Relaxed structures: Fm-3m Ca(111) on P63/m Nb3Se4(10-10)

5 cells of Ca(111) on 2 of Nb3Se4(10-10), with [1-21] along [0001]; the film is strained by +2.5% and +2.0% in the plane and −0.6% along its normal. The learned potential PET-MAD placed the film on the substrate, for up to three pairs of terminations. DFT then relaxed up to 6 Å on each side of the interface, with the rest of the substrate held and the rest of the film rigid, and the same atoms of each slab alone.

The interface (Ca20Nb24Se32), relaxed in r2SCAN+rVV10:
76
Lattice="-6.9392 0 0 -3.4696 -10.063 0 0 0 40.32" pbc="T T F"
Nb -7.804 -4.464 6.502
Nb -4.335 -4.464 6.502
Se -7.801 -6.939 6.654
Se -4.332 -6.939 6.654
Se -6.073 -3.061 7.783
Se -2.603 -3.061 7.783
Nb -6.066 -5.701 8.19
Nb -2.596 -5.701 8.19
Se -9.541 -8.035 9.705
Se -6.071 -8.035 9.705
Se -7.804 -5.017 10.183
Se -4.335 -5.017 10.183
Se -4.337 -1.09 10.249
Se -0.868 -1.09 10.249
Nb -6.073 -2.968 10.604
Nb -2.603 -2.968 10.604
Nb -7.805 -8.666 11.514
Nb -4.336 -8.666 11.514
Nb -6.072 -6.411 11.742
Nb -2.602 -6.411 11.742
Nb -4.337 -2.046 12.669
Nb -0.867 -2.046 12.669
Se -6.072 -3.927 13.028
Se -2.602 -3.927 13.028
Se -6.072 0 13.081
Se -2.602 0 13.081
Se -7.807 -7.041 13.55
Se -4.337 -7.041 13.55
Nb -7.807 -9.397 15.059
Nb -4.337 -9.397 15.059
Se -4.337 -1.917 15.464
Se -0.867 -1.917 15.464
Se -9.541 -8.146 16.509
Se -6.072 -8.146 16.509
Nb -6.072 -0.666 16.914
Nb -2.602 -0.666 16.914
Se -2.604 -3.011 18.446
Se -6.074 -3.008 18.483
Se -7.815 -10.032 18.886
Se -4.327 -10.034 18.892
Se -7.824 -6.063 18.896
Se -4.323 -6.067 18.902
Nb -6.075 -7.946 19.222
Nb -9.541 -7.959 19.311
Nb -7.833 -3.625 20.277
Nb -4.316 -3.633 20.273
Nb -2.612 -1.362 20.428
Nb -6.057 -1.336 20.442
Nb -7.667 -6.956 21.285
Nb -4.479 -6.959 21.296
Se -6.078 -8.935 21.631
Se -6.077 -4.943 21.842
Se -9.539 -8.717 21.908
Se -2.601 -5.086 21.998
Se -4.345 -1.95 22.278
Se -0.852 -1.912 22.266
Ca -2.566 -3.078 24.18
Ca -6.046 -0.734 24.188
Ca -2.6 -6.929 24.332
Ca -6.04 -8.888 24.425
Ca -6.027 -4.988 24.602
Ca -8.365 -8.984 27.534
Ca -4.863 -2.891 27.538
Ca -1.393 -0.973 27.491
Ca -4.871 -6.994 27.585
Ca -8.408 -4.954 27.576
Ca -3.745 -8.984 30.714
Ca -7.214 -6.972 30.714
Ca -3.745 -4.959 30.714
Ca -7.214 -2.947 30.714
Ca -3.745 -0.934 30.714
Ca -6.062 -8.982 33.829
Ca -2.593 -6.969 33.829
Ca -6.062 -4.957 33.829
Ca -2.593 -2.944 33.829
Ca -6.062 -0.932 33.829

The strained slab of Fm-3m Ca(111) alone (Ca20), relaxed in r2SCAN+rVV10:
20
Lattice="-6.9392 0 0 -3.4696 -10.063 0 0 0 22.4" pbc="T T F"
Ca -6.033 -9.046 6.511
Ca -2.563 -7.034 6.512
Ca -6.035 -5.023 6.509
Ca -2.565 -3.009 6.514
Ca -6.034 -0.997 6.513
Ca -8.348 -9.053 9.605
Ca -4.877 -7.04 9.604
Ca -8.347 -5.029 9.603
Ca -4.88 -3.016 9.605
Ca -1.411 -1.002 9.605
Ca -3.737 -9.057 12.776
Ca -7.206 -7.045 12.776
Ca -3.737 -5.032 12.776
Ca -7.206 -3.02 12.776
Ca -3.737 -1.007 12.776
Ca -6.055 -9.055 15.891
Ca -2.585 -7.043 15.891
Ca -6.055 -5.03 15.891
Ca -2.585 -3.017 15.891
Ca -6.055 -1.005 15.891

The interface (Ca20Nb24Se32), relaxed in r2SCAN+rVV10:
76
Lattice="-6.9392 0 0 -3.4696 -10.063 0 0 0 40.32" pbc="T T F"
Se -9.54 -8.203 6.623
Se -6.07 -8.203 6.623
Se -7.804 -5.091 6.946
Se -4.334 -5.091 6.946
Se -4.335 -1.363 7.145
Se -0.865 -1.363 7.145
Nb -6.068 -3.203 7.699
Nb -2.599 -3.203 7.699
Nb -7.805 -8.818 8.413
Nb -4.336 -8.818 8.413
Nb -6.073 -6.487 8.552
Nb -2.603 -6.487 8.552
Nb -4.336 -2.141 9.669
Nb -0.867 -2.141 9.669
Se -6.07 -0.082 9.995
Se -2.601 -0.082 9.995
Se -6.07 -4.046 10.082
Se -2.601 -4.046 10.082
Se -7.807 -7.118 10.369
Se -4.338 -7.118 10.369
Nb -7.807 -9.397 11.97
Nb -4.337 -9.397 11.97
Se -4.337 -1.917 12.375
Se -0.867 -1.917 12.375
Se -9.541 -8.146 13.421
Se -6.072 -8.146 13.421
Nb -6.072 -0.666 13.825
Nb -2.602 -0.666 13.825
Se -6.072 -3.022 15.334
Se -2.602 -3.022 15.334
Se -4.337 0 15.803
Se -0.867 0 15.803
Se -7.807 -6.136 15.856
Se -4.337 -6.136 15.856
Nb -9.541 -8.017 16.215
Nb -6.072 -8.017 16.215
Nb -7.807 -3.652 17.142
Nb -4.337 -3.652 17.142
Nb -6.047 -1.407 17.354
Nb -2.631 -1.407 17.354
Nb -7.806 -7.058 18.288
Nb -4.34 -7.076 18.274
Se -9.51 -8.955 18.678
Se -6.104 -8.957 18.68
Se -6.064 -5.037 18.746
Se -2.613 -5.04 18.744
Se -0.87 -2.055 19.158
Se -4.339 -2.019 19.186
Ca -4.331 -9.831 20.757
Nb -7.816 -4.351 20.759
Nb -4.339 -4.313 20.753
Se -7.806 -6.981 21.171
Se -4.341 -6.979 21.276
Se -6.113 -2.914 22.125
Se -2.581 -2.906 22.125
Nb -6.085 -5.563 22.5
Nb -2.593 -5.56 22.495
Ca -7.802 -8.09 23.911
Ca -4.36 -3.188 24.295
Ca -7.841 -3.686 24.413
Ca -4.302 -7.093 24.512
Ca -2.855 -0.618 27.105
Ca -6.566 -6.521 27.272
Ca -3.023 -4.733 27.404
Ca -9.816 -8.783 27.451
Ca -6.37 -2.598 27.608
Ca -5.31 -8.683 30.535
Ca -8.779 -6.671 30.535
Ca -5.31 -4.658 30.535
Ca -1.84 -2.646 30.535
Ca -5.31 -0.633 30.535
Ca -7.628 -8.681 33.65
Ca -4.158 -6.668 33.65
Ca -7.628 -4.656 33.65
Ca -4.158 -2.643 33.65
Ca -0.688 -0.631 33.65
